Relaxed point defects in Ru2Ag2O7 (Fd-3m)

Each is one defect in a periodic cell, named by the atoms that it adds and removes. Nearby atoms may have rearranged, and its site needn't be the most stable one. Unless it was free, the lattice is the bulk crystal's, which may come from another functional.

One O vacancy (Ag16O55Ru16, net moment 13.4 μB), relaxed in r2SCAN:
87
Lattice="-0.0208 0.0208 10.0853 10.0853 0.0208 -0.0208 0.0208 10.0853 0.0208" pbc="T T T"
Ru 2.52 2.542 0
Ru 5.038 5.06 0
Ru 7.582 7.568 0.011
Ru 0.032 10.083 0.032
O 3.794 3.785 0.793
O 8.901 8.785 0.766
O 6.391 1.188 1.136
O 9.349 1.325 1.206
O 1.175 3.303 1.175
O 1.168 6.412 1.168
O 4.276 6.405 1.175
O 6.275 8.316 1.227
O 3.184 1.311 1.268
O 6.269 4.395 1.268
O 8.173 6.309 1.27
O 1.291 9.492 1.291
O 8.782 3.777 1.915
O 3.823 8.883 1.936
Ru 2.534 0.048 2.534
Ru 0 2.542 2.52
Ag 5.084 2.496 2.471
Ru 7.531 5.046 2.534
Ag 2.483 5.097 2.483
Ru 5.038 7.579 2.52
Ag 10.069 7.617 2.495
Ag 7.606 10.08 2.501
O 1.268 1.311 3.184
O 6.269 6.312 3.184
O 3.791 0.804 3.791
O 8.873 1.821 3.816
O 0.793 3.785 3.794
O 6.776 3.788 3.791
O 8.782 5.664 3.802
O 3.794 6.787 3.794
O 5.779 8.792 3.837
O 8.847 8.839 3.801
O 1.936 8.883 3.823
O 6.285 1.295 4.301
O 1.175 6.405 4.276
Ru 7.564 2.545 5.035
Ru 0 5.06 5.038
Ru 2.52 7.579 5.038
Ag 2.471 2.496 5.084
Ag 5.084 5.108 5.084
Ag 7.594 7.616 5.071
Ru 5.055 10.101 5.055
Ag 10.069 10.091 5.071
O 8.873 3.763 5.758
O 3.837 8.792 5.779
O 4.301 1.295 6.285
O 8.198 1.288 6.292
O 6.285 3.279 6.285
O 1.268 4.395 6.269
O 3.184 6.312 6.269
O 9.349 6.373 6.255
O 1.227 8.316 6.275
O 6.312 9.467 6.312
O 1.136 1.188 6.391
O 6.391 6.444 6.391
O 3.791 3.788 6.776
O 8.84 8.846 6.933
Ru 2.534 5.046 7.531
Ru 5.035 2.545 7.564
Ag 10.049 2.529 7.574
Ag 7.585 5.099 7.585
Ru 0.011 7.568 7.582
Ag 5.071 7.616 7.594
Ag 2.501 10.08 7.606
Ru 7.573 10.113 7.573
O 6.292 1.288 8.198
O 1.27 6.309 8.173
O 8.819 0.667 8.819
O 1.915 3.777 8.782
O 8.826 3.799 8.826
O 3.802 5.664 8.782
O 3.801 8.839 8.847
O 6.933 8.846 8.84
O 3.816 1.821 8.873
O 5.758 3.763 8.873
O 8.88 6.834 8.88
O 0.766 8.785 8.901
O 1.206 1.325 9.349
O 6.255 6.373 9.349
Ag 7.574 2.529 10.049
Ag 10.048 5.105 10.048
Ag 2.495 7.617 10.069
Ag 5.071 10.091 10.069
